Relaxed structures from a DFT study of a Si dangling bond (backed by two C and one N) near the interface of nitrided SiO2 on 4H-SiC(11-20)

They can include metastable forms and reference structures, such as a clean host or a free molecule. Learned potentials proposed many of the starting structures, and made any amorphous part.

A reaction's end (C68H7N13O60Si107), relaxed in r2SCAN:
255
Lattice="10.6618 0 0 0 10.0772 0 0.2082 1.0451 27.3764" pbc="T T T"
Si 2.629 0.173 0.597
C 2.717 2.135 0.565
Si 0.942 2.885 0.635
Si 8.009 0.405 0.72
Si 9.944 5.389 0.681
Si 6.189 7.822 0.709
C 6.295 9.695 0.695
Si 6.264 2.859 0.782
N 0.869 4.648 0.848
Si 4.583 5.294 0.781
Si 0.928 7.845 0.767
N 0.998 9.609 0.843
N 7.848 2.156 0.9
N 6.207 4.612 0.894
N 4.615 7.045 0.903
N 10.002 7.14 0.892
C 0.033 2.131 2.126
C 8.927 4.672 2.119
C 7.197 7.176 2.147
C 3.611 9.663 2.123
C 8.954 9.705 2.148
Si 0.067 0.242 2.164
Si 5.368 0.268 2.195
C 5.34 2.151 2.24
Si 3.575 2.749 2.204
Si 8.904 2.781 2.17
C 3.575 4.646 2.218
Si 1.812 5.277 2.2
Si 7.158 5.29 2.196
C 1.866 7.158 2.215
Si 3.637 7.758 2.207
Si 8.972 7.803 2.175
Si 2.71 0.223 3.707
Si 8.06 0.252 3.727
C 2.684 2.122 3.723
C 8.054 2.155 3.74
Si 0.909 2.756 3.717
C 0.925 4.649 3.742
Si 9.813 5.287 3.722
C 9.821 7.188 3.742
Si 6.289 7.803 3.729
C 0.929 9.69 3.733
C 6.277 9.695 3.721
Si 6.262 2.771 3.758
C 6.276 4.665 3.754
Si 4.485 5.279 3.761
C 4.508 7.179 3.762
Si 0.948 7.798 3.75
Si 0.049 0.243 5.276
Si 5.383 0.243 5.266
C 5.37 2.138 5.28
C 10.701 2.136 5.266
Si 3.589 2.754 5.271
Si 8.928 2.765 5.279
C 3.593 4.644 5.286
C 8.928 4.655 5.266
Si 1.816 5.276 5.281
Si 7.154 5.287 5.286
C 1.831 7.174 5.282
C 7.165 7.181 5.27
Si 3.609 7.8 5.287
Si 8.939 7.804 5.279
C 3.603 9.689 5.258
C 8.935 9.692 5.268
C 2.703 2.135 6.812
C 8.035 2.14 6.811
Si 0.928 2.759 6.809
Si 6.258 2.764 6.815
C 0.929 4.648 6.816
C 6.262 4.653 6.819
Si 4.484 5.279 6.822
Si 9.818 5.283 6.811
C 4.492 7.176 6.824
C 9.824 7.177 6.813
Si 0.938 7.799 6.816
Si 6.268 7.802 6.808
C 0.935 9.688 6.818
C 6.265 9.69 6.804
Si 2.71 10.319 6.808
Si 8.043 10.323 6.808
C 5.365 2.139 8.342
C 10.7 2.135 8.344
C 8.925 4.649 8.348
C 1.827 7.174 8.348
C 7.157 7.177 8.34
Si 8.934 7.799 8.347
C 8.931 9.688 8.346
Si 5.374 10.323 8.341
Si 3.591 2.76 8.357
Si 8.922 2.76 8.35
C 3.593 4.65 8.356
Si 1.817 5.279 8.354
Si 7.151 5.284 8.353
Si 3.601 7.801 8.361
C 3.597 9.69 8.351
Si 10.707 10.319 8.361
C 2.696 2.136 9.9
C 8.027 2.138 9.878
Si 0.917 2.753 9.89
Si 6.25 2.763 9.878
C 0.924 4.643 9.888
C 6.257 4.653 9.887
Si 4.483 5.281 9.892
Si 9.809 5.276 9.892
C 4.495 7.179 9.901
C 9.826 7.17 9.878
Si 0.941 7.794 9.884
Si 6.272 7.803 9.878
C 0.934 9.683 9.911
C 6.264 9.69 9.87
Si 2.708 10.317 9.9
Si 8.042 10.323 9.885
C 10.688 2.128 11.416
C 5.357 2.151 11.405
Si 8.904 2.742 11.435
Si 3.568 2.764 11.447
C 8.91 4.642 11.434
C 3.6 4.657 11.43
Si 1.813 5.264 11.424
Si 7.137 5.284 11.426
C 1.833 7.172 11.41
C 7.162 7.183 11.406
Si 3.614 7.799 11.447
Si 8.95 7.799 11.411
C 3.594 9.696 11.448
C 8.928 9.686 11.424
Si 5.381 10.328 11.401
Si 10.701 10.31 11.461
C 9.869 7.172 12.947
C 6.279 9.696 12.938
C 2.625 2.143 13.032
C 8.019 2.13 12.966
Si 0.831 2.713 13.008
Si 6.251 2.762 12.956
C 0.905 4.622 12.972
C 6.253 4.659 13.004
Si 4.468 5.287 12.99
Si 9.818 5.279 12.957
C 4.537 7.172 13.019
Si 0.978 7.785 12.965
Si 6.303 7.805 12.963
Si 2.685 10.336 12.997
Si 8.056 10.323 12.978
C 0.934 9.671 13.069
N 5.196 2.129 14.224
N 1.997 7.101 14.237
N 10.487 1.99 14.291
N 3.475 4.621 14.306
N 7.304 7.154 14.266
N 8.983 9.596 14.34
Si 3.623 2.866 14.441
Si 1.863 5.364 14.398
Si 7.227 5.392 14.444
Si 8.914 7.835 14.414
Si 5.328 10.452 14.353
Si 3.572 7.818 14.487
C 3.631 9.683 14.475
Si 10.573 10.341 14.537
Si 8.844 2.776 14.636
C 8.973 4.694 14.556
H 7.526 2.514 15.299
H 3.127 10.046 15.381
O 6.309 10.085 15.581
O 0.899 5.157 15.727
O 9.642 7.157 15.733
O 6.427 4.959 15.781
Si 9.966 5.549 15.897
O 4.145 7.336 15.941
O 3.135 2.518 15.982
O 0.403 9.954 16.099
N 9.316 2.522 16.57
H 9.054 1.567 16.801
H 10.283 2.638 16.844
H 8.723 3.118 17.139
O 4.159 4.681 17.137
Si 5.742 5.045 17.21
Si 6.396 9.993 17.156
Si 3.346 3.312 17.39
O 9.553 5.15 17.428
Si 4.652 7.577 17.453
O 7.805 9.35 17.569
O 5.163 9.096 17.672
Si 0.577 9.92 17.724
O 6.443 1.396 17.764
O 5.866 6.551 17.765
O 1.911 3.567 18.068
O 6.437 3.971 18.202
O 1.986 9.309 18.209
O 0.531 1.367 18.257
O 4.233 2.483 18.479
O 3.498 7.29 18.55
O 10.097 9.125 18.573
Si 5.838 2.549 18.692
Si 9.918 5.05 18.999
Si 8.541 9.266 19.003
Si 1.013 2.666 19.066
O 10.343 3.53 19.39
O 0.489 6.041 19.35
Si 2.775 8.48 19.363
O 7.903 8.006 19.783
O 8.662 5.484 19.933
O 8.28 10.582 19.928
O 3.917 9.375 20.069
O 6.317 2.325 20.202
O 1.893 2.251 20.337
O 1.809 7.919 20.538
Si 0.685 6.796 20.777
Si 8.451 6.866 20.78
Si 7.219 1.202 20.949
O 9.917 7.417 21.236
O 6.161 10.142 21.44
Si 4.571 9.794 21.483
Si 2.4 1.864 21.804
O 3.79 1.064 21.893
O 1.05 5.717 21.931
O 7.475 6.634 22.034
O 8.068 1.968 22.1
O 1.205 0.996 22.482
O 4.311 8.582 22.519
O 9.696 4.111 22.639
O 2.677 3.194 22.677
O 7.013 4.224 22.922
Si 8.333 3.279 23.027
Si 0.18 5.155 23.183
Si 6.841 5.798 23.288
O 5.303 6.306 23.541
Si 4.939 7.883 23.833
O 10.163 6.369 23.971
O 6.392 8.534 24.047
Si 1.025 10.85 24.077
Si 2.309 3.403 24.236
O 1.188 4.547 24.28
O 10.131 10.725 24.42
O 1.909 9.59 24.521
O 8.582 2.79 24.557
O 7.68 5.984 24.67
O 1.64 2.062 24.843
O 8.88 8.264 25.048
O 7.556 10.528 24.999
O 3.602 3.756 25.109
Si 9.086 6.663 25.121
O 4.004 8.223 25.122
Si 8.891 1.335 25.185
Si 7.424 8.941 25.194
Si 2.85 9.173 25.769
Si 4.043 4.001 26.637
O 9.529 6.123 26.579
O 6.893 8.406 26.615
O 3.392 10.493 26.61
O 9.164 1.318 26.77
O 5.595 3.48 26.83
H 0.409 3.619 26.775
O 4.108 5.63 26.848
O 1.884 8.369 26.789
H 5.963 11.087 27.181

A reaction's end (C68H7N13O60Si107), relaxed in r2SCAN:
255
Lattice="10.6618 0 0 0 10.0772 0 0.2082 1.0451 27.3764" pbc="T T T"
Si 2.632 0.175 0.592
C 2.723 2.136 0.556
Si 0.947 2.886 0.628
Si 8.013 0.403 0.722
Si 9.949 5.391 0.675
Si 6.195 7.82 0.706
C 6.3 9.693 0.696
Si 6.267 2.857 0.774
N 0.875 4.649 0.844
Si 4.587 5.291 0.771
Si 0.93 7.848 0.764
N 1.002 9.611 0.844
N 7.853 2.154 0.9
N 6.212 4.61 0.89
N 4.621 7.042 0.901
N 10.006 7.141 0.893
C 0.041 2.133 2.125
C 8.933 4.672 2.117
C 7.203 7.176 2.146
C 3.617 9.664 2.121
Si 0.074 0.244 2.165
Si 5.374 0.268 2.194
C 5.347 2.151 2.237
Si 3.582 2.749 2.195
Si 8.911 2.781 2.167
C 3.582 4.646 2.213
Si 1.819 5.278 2.195
Si 7.164 5.289 2.191
C 1.872 7.159 2.211
Si 3.643 7.758 2.202
Si 8.977 7.804 2.175
C 8.961 9.705 2.151
Si 2.719 0.223 3.704
Si 8.069 0.253 3.728
C 2.694 2.122 3.72
C 8.064 2.155 3.742
Si 0.919 2.757 3.714
C 0.935 4.65 3.74
Si 9.822 5.287 3.719
C 9.83 7.188 3.743
Si 0.957 7.798 3.747
Si 6.297 7.803 3.727
C 0.938 9.691 3.733
C 6.286 9.695 3.722
Si 6.271 2.771 3.756
C 6.285 4.665 3.752
Si 4.494 5.279 3.755
C 4.516 7.18 3.759
Si 0.061 0.244 5.276
Si 5.395 0.243 5.266
C 0.051 2.138 5.267
C 5.382 2.139 5.282
Si 3.601 2.755 5.268
Si 8.94 2.766 5.28
C 3.605 4.645 5.283
C 8.94 4.655 5.266
Si 1.827 5.277 5.277
Si 7.165 5.287 5.283
C 1.842 7.175 5.28
C 7.176 7.182 5.27
Si 3.621 7.801 5.284
Si 8.95 7.804 5.279
C 3.615 9.69 5.258
C 8.946 9.693 5.271
C 2.719 2.137 6.813
C 8.05 2.141 6.818
Si 0.942 2.76 6.807
Si 6.272 2.765 6.816
C 0.943 4.649 6.815
C 6.276 4.654 6.82
Si 4.498 5.28 6.819
Si 9.832 5.284 6.809
C 4.505 7.177 6.822
C 9.838 7.178 6.814
Si 0.952 7.8 6.814
Si 6.282 7.803 6.808
C 0.949 9.689 6.819
C 6.279 9.691 6.807
Si 2.724 10.32 6.807
Si 8.057 10.324 6.811
C 5.384 2.14 8.349
C 10.717 2.136 8.347
C 8.942 4.65 8.35
C 1.842 7.176 8.345
C 7.173 7.178 8.342
Si 8.95 7.801 8.349
Si 5.391 10.323 8.344
Si 3.608 2.762 8.356
Si 8.94 2.761 8.356
C 3.61 4.651 8.354
Si 1.833 5.281 8.35
Si 7.167 5.285 8.354
Si 3.618 7.802 8.358
C 3.614 9.691 8.352
C 8.947 9.69 8.351
Si 10.724 10.32 8.363
C 2.718 2.137 9.903
C 8.048 2.139 9.895
Si 0.938 2.756 9.889
Si 6.272 2.765 9.884
C 0.943 4.645 9.886
C 6.278 4.654 9.893
Si 4.503 5.283 9.889
Si 9.828 5.278 9.891
C 4.514 7.18 9.898
C 9.843 7.173 9.882
Si 0.96 7.797 9.882
Si 6.29 7.803 9.88
C 0.952 9.686 9.914
C 6.283 9.691 9.876
Si 2.729 10.318 9.901
Si 8.061 10.322 9.892
C 10.712 2.131 11.422
C 5.39 2.15 11.417
Si 8.927 2.748 11.445
Si 3.601 2.766 11.446
C 8.929 4.644 11.437
C 3.624 4.659 11.427
Si 1.838 5.269 11.418
Si 7.156 5.287 11.433
C 1.854 7.176 11.405
C 7.181 7.185 11.412
Si 3.635 7.8 11.443
Si 8.969 7.802 11.418
C 3.618 9.697 11.448
C 8.946 9.693 11.434
Si 5.406 10.326 11.409
Si 10.723 10.311 11.466
C 2.675 2.143 13.025
C 8.037 2.133 13.019
Si 0.899 2.722 12.988
Si 6.265 2.768 12.975
C 0.935 4.626 12.963
C 6.271 4.661 13.017
Si 4.486 5.288 12.99
Si 9.848 5.288 12.95
C 4.558 7.172 13.014
C 9.891 7.175 12.95
Si 0.997 7.788 12.961
Si 6.325 7.8 12.973
C 6.302 9.696 12.953
Si 2.709 10.335 12.994
Si 8.081 10.306 13.002
C 0.956 9.676 13.07
N 2.011 7.102 14.225
N 10.584 2.006 14.29
N 5.234 2.136 14.254
N 3.495 4.62 14.301
N 7.328 7.141 14.275
Si 1.884 5.366 14.398
Si 8.944 7.818 14.435
N 9.017 9.585 14.351
Si 5.345 10.448 14.369
Si 9.016 2.781 14.518
Si 3.649 2.867 14.457
C 9.004 4.676 14.539
Si 7.247 5.383 14.465
Si 3.582 7.817 14.475
C 3.647 9.682 14.473
Si 10.612 10.339 14.557
H 3.137 10.042 15.378
O 6.301 10.066 15.607
O 0.927 5.15 15.719
O 9.65 7.107 15.746
O 6.481 4.935 15.826
Si 9.989 5.493 15.921
O 4.136 7.298 15.915
N 8.433 2.262 16.018
O 3.148 2.502 15.983
O 0.432 9.944 16.095
H 8.325 1.268 16.155
H 7.641 2.748 16.41
O 4.128 4.676 17.086
Si 5.706 5.039 17.225
Si 6.3 9.976 17.191
Si 3.307 3.32 17.392
O 9.573 5.058 17.427
Si 4.562 7.555 17.448
O 5.054 9.078 17.647
O 7.709 9.355 17.613
Si 0.504 10.005 17.733
O 6.262 1.374 17.791
O 5.781 6.545 17.79
O 1.871 3.587 18.04
O 0.365 1.464 18.191
H 8.56 2.561 18.215
O 6.343 3.968 18.247
O 1.925 9.452 18.282
O 4.148 2.533 18.542
O 3.353 7.32 18.492
O 10.035 9.164 18.553
Si 5.753 2.548 18.748
H 8.46 2.65 18.939
Si 0.975 2.683 19.039
Si 9.913 5.058 19.007
Si 8.487 9.265 19.021
O 0.418 6.152 19.303
Si 2.709 8.527 19.361
O 10.451 3.636 19.556
O 7.86 7.978 19.768
O 8.636 5.477 19.926
O 8.222 10.533 19.998
O 3.926 9.32 20.072
O 6.246 2.289 20.248
O 1.879 2.148 20.264
O 1.754 7.973 20.548
Si 0.63 6.841 20.758
Si 8.413 6.853 20.776
Si 7.166 1.177 20.995
O 9.861 7.433 21.254
Si 4.534 9.752 21.501
O 6.118 10.119 21.504
Si 2.357 1.832 21.757
O 3.731 1.01 21.897
O 1.006 5.729 21.882
O 7.435 6.613 22.031
O 8.031 1.959 22.124
O 1.154 0.996 22.463
O 4.276 8.537 22.535
O 2.656 3.172 22.622
O 9.672 4.11 22.645
O 6.989 4.209 22.945
Si 8.316 3.272 23.04
Si 10.831 5.157 23.151
Si 6.825 5.784 23.299
O 5.289 6.286 23.574
Si 4.924 7.863 23.848
O 10.167 6.364 23.966
O 6.375 8.523 24.053
Si 1.014 10.852 24.06
Si 2.313 3.399 24.187
O 1.206 4.557 24.227
O 10.129 10.713 24.433
O 1.914 9.601 24.507
O 8.58 2.783 24.569
O 7.682 5.977 24.67
O 1.635 2.071 24.813
O 8.875 8.258 25.037
O 7.551 10.52 25.003
O 3.599 3.749 25.084
Si 9.089 6.659 25.111
O 3.996 8.217 25.139
Si 8.888 1.326 25.188
Si 7.419 8.931 25.188
Si 2.843 9.179 25.761
Si 4.043 3.997 26.613
O 9.533 6.127 26.574
O 6.901 8.399 26.617
O 3.39 10.495 26.607
O 9.165 1.309 26.774
O 5.596 3.478 26.822
H 0.412 3.62 26.77
O 4.112 5.626 26.838
O 1.874 8.377 26.781
H 5.97 11.085 27.181

A reaction's end (C68H7N13O60Si107), relaxed in r2SCAN:
255
Lattice="10.6618 0 0 0 10.0772 0 0.2082 1.0451 27.3764" pbc="T T T"
Si 2.629 0.173 0.596
C 2.717 2.135 0.565
Si 0.942 2.885 0.634
Si 8.009 0.405 0.72
Si 9.944 5.39 0.681
Si 6.189 7.822 0.708
C 6.295 9.695 0.695
Si 6.264 2.859 0.781
N 0.869 4.648 0.847
Si 4.583 5.294 0.781
Si 0.929 7.845 0.767
N 0.998 9.609 0.842
N 7.849 2.156 0.899
N 6.207 4.612 0.894
N 4.615 7.045 0.903
N 10.002 7.141 0.891
C 0.033 2.131 2.126
C 8.927 4.672 2.119
C 7.197 7.177 2.146
C 3.611 9.663 2.123
C 8.954 9.705 2.148
Si 0.068 0.242 2.164
Si 5.368 0.269 2.195
C 5.34 2.151 2.24
Si 3.575 2.749 2.203
Si 8.905 2.781 2.17
C 3.575 4.646 2.218
Si 1.812 5.277 2.2
Si 7.158 5.29 2.195
C 1.866 7.158 2.215
Si 3.637 7.758 2.206
Si 8.972 7.804 2.175
Si 2.71 0.223 3.707
Si 8.06 0.252 3.727
C 2.684 2.122 3.722
C 8.054 2.155 3.739
Si 0.909 2.756 3.717
C 0.926 4.649 3.742
Si 9.813 5.287 3.722
C 9.821 7.188 3.742
Si 0.948 7.798 3.75
Si 6.289 7.803 3.728
C 0.929 9.69 3.732
C 6.277 9.695 3.721
Si 6.262 2.771 3.758
C 6.276 4.665 3.754
Si 4.485 5.279 3.761
C 4.508 7.179 3.762
Si 0.05 0.243 5.276
Si 5.383 0.243 5.266
C 0.039 2.137 5.266
C 5.37 2.138 5.28
Si 3.589 2.754 5.271
Si 8.928 2.765 5.279
C 3.593 4.644 5.286
C 8.928 4.655 5.266
Si 1.816 5.276 5.281
Si 7.154 5.287 5.286
C 1.831 7.174 5.282
C 7.165 7.181 5.27
Si 3.609 7.8 5.287
Si 8.939 7.804 5.279
C 3.603 9.689 5.258
C 8.935 9.692 5.268
C 2.704 2.136 6.812
C 8.035 2.14 6.811
Si 0.928 2.759 6.809
Si 6.258 2.764 6.815
C 0.929 4.648 6.816
C 6.262 4.653 6.819
Si 4.484 5.28 6.822
Si 9.818 5.283 6.811
C 4.492 7.176 6.824
C 9.824 7.177 6.813
Si 0.939 7.799 6.816
Si 6.268 7.803 6.808
C 0.935 9.688 6.818
C 6.265 9.69 6.804
Si 2.71 10.319 6.809
Si 8.043 10.323 6.809
C 5.366 2.139 8.342
C 10.7 2.135 8.345
C 8.926 4.649 8.348
C 1.827 7.174 8.348
C 7.158 7.177 8.34
Si 8.934 7.8 8.348
C 8.931 9.688 8.346
Si 5.374 10.323 8.341
Si 3.591 2.761 8.357
Si 8.922 2.76 8.35
C 3.593 4.65 8.356
Si 1.817 5.279 8.354
Si 7.151 5.284 8.354
Si 3.602 7.801 8.361
C 3.597 9.69 8.351
Si 10.707 10.319 8.362
C 2.696 2.136 9.9
C 8.028 2.139 9.879
Si 0.918 2.754 9.891
Si 6.251 2.764 9.878
C 0.924 4.643 9.888
C 6.258 4.653 9.888
Si 4.483 5.281 9.893
Si 9.809 5.276 9.892
C 4.495 7.179 9.902
C 9.826 7.17 9.878
Si 0.942 7.795 9.885
Si 6.272 7.803 9.878
C 0.934 9.684 9.912
C 6.264 9.691 9.871
Si 2.708 10.317 9.901
Si 8.043 10.323 9.885
C 10.689 2.128 11.417
C 5.357 2.151 11.406
Si 8.905 2.742 11.436
Si 3.568 2.764 11.447
C 8.91 4.643 11.434
C 3.6 4.657 11.431
Si 1.813 5.264 11.424
Si 7.137 5.285 11.427
C 1.833 7.172 11.41
C 7.162 7.183 11.407
Si 3.614 7.799 11.448
Si 8.95 7.799 11.412
C 3.594 9.697 11.449
C 8.928 9.687 11.424
Si 5.382 10.328 11.402
Si 10.701 10.311 11.462
C 9.87 7.173 12.947
C 6.279 9.697 12.939
C 2.625 2.143 13.033
C 8.019 2.13 12.967
Si 0.832 2.713 13.008
Si 6.252 2.762 12.957
C 0.905 4.622 12.972
C 6.253 4.659 13.005
Si 4.469 5.288 12.991
Si 9.819 5.279 12.958
C 4.538 7.172 13.02
Si 0.979 7.785 12.966
Si 6.303 7.805 12.963
Si 2.685 10.336 12.998
Si 8.057 10.323 12.979
C 0.934 9.672 13.07
N 5.196 2.129 14.224
N 1.997 7.101 14.238
N 10.488 1.99 14.291
N 3.475 4.622 14.307
N 7.304 7.154 14.267
N 8.983 9.596 14.34
Si 3.623 2.866 14.442
Si 1.863 5.364 14.399
Si 7.227 5.392 14.444
Si 8.915 7.835 14.415
Si 5.328 10.452 14.354
Si 3.572 7.819 14.488
C 3.631 9.683 14.476
Si 10.574 10.341 14.538
Si 8.845 2.776 14.638
C 8.973 4.694 14.557
H 7.527 2.514 15.302
H 3.128 10.047 15.382
O 6.309 10.087 15.583
O 0.899 5.157 15.728
O 9.642 7.157 15.734
O 6.426 4.959 15.78
Si 9.966 5.549 15.897
O 4.146 7.338 15.942
O 3.136 2.518 15.983
O 0.403 9.954 16.099
N 9.318 2.521 16.571
H 9.058 1.566 16.803
H 10.285 2.64 16.844
H 8.725 3.117 17.141
O 4.159 4.682 17.139
Si 5.743 5.045 17.211
Si 6.397 9.993 17.157
Si 3.347 3.313 17.391
O 9.554 5.149 17.428
Si 4.654 7.577 17.454
O 7.808 9.351 17.569
O 5.166 9.095 17.674
Si 0.578 9.919 17.724
O 6.444 1.395 17.767
O 5.868 6.551 17.765
O 1.912 3.568 18.069
O 6.439 3.971 18.202
O 1.987 9.306 18.207
O 0.535 1.367 18.255
O 4.234 2.484 18.481
O 3.501 7.289 18.552
O 10.098 9.126 18.574
Si 5.839 2.549 18.692
Si 9.919 5.049 18.999
Si 8.542 9.266 19.003
Si 1.014 2.666 19.066
O 10.343 3.529 19.388
O 0.49 6.04 19.351
Si 2.775 8.479 19.363
O 7.903 8.006 19.782
O 8.662 5.484 19.933
O 8.28 10.582 19.928
O 3.916 9.377 20.069
O 6.319 2.326 20.203
O 1.893 2.252 20.337
O 1.81 7.918 20.538
Si 0.685 6.796 20.777
Si 8.452 6.866 20.779
Si 7.22 1.202 20.949
O 9.917 7.417 21.236
O 6.161 10.142 21.439
Si 4.571 9.795 21.483
Si 2.4 1.865 21.804
O 3.791 1.065 21.893
O 1.051 5.717 21.931
O 7.475 6.634 22.033
O 8.068 1.967 22.101
O 1.206 0.996 22.481
O 4.311 8.582 22.518
O 9.696 4.111 22.638
O 2.677 3.195 22.677
O 7.013 4.224 22.921
Si 8.333 3.279 23.027
Si 0.18 5.155 23.183
Si 6.841 5.799 23.287
O 5.303 6.307 23.539
Si 4.939 7.883 23.832
O 10.163 6.369 23.971
O 6.391 8.534 24.046
Si 1.025 10.85 24.076
Si 2.309 3.403 24.236
O 1.187 4.546 24.28
O 10.131 10.726 24.419
O 1.908 9.59 24.521
O 8.582 2.791 24.557
O 7.68 5.985 24.669
O 1.641 2.062 24.842
O 8.879 8.264 25.047
O 7.556 10.529 24.998
O 3.602 3.756 25.108
Si 9.086 6.664 25.12
O 4.004 8.224 25.121
Si 8.891 1.336 25.184
Si 7.424 8.941 25.193
Si 2.85 9.173 25.768
Si 4.043 4.002 26.636
O 9.528 6.124 26.578
O 6.893 8.406 26.614
O 3.392 10.493 26.609
O 9.164 1.318 26.769
O 5.595 3.48 26.829
H 0.409 3.619 26.775
O 4.108 5.63 26.847
O 1.885 8.369 26.789
H 5.963 11.087 27.181
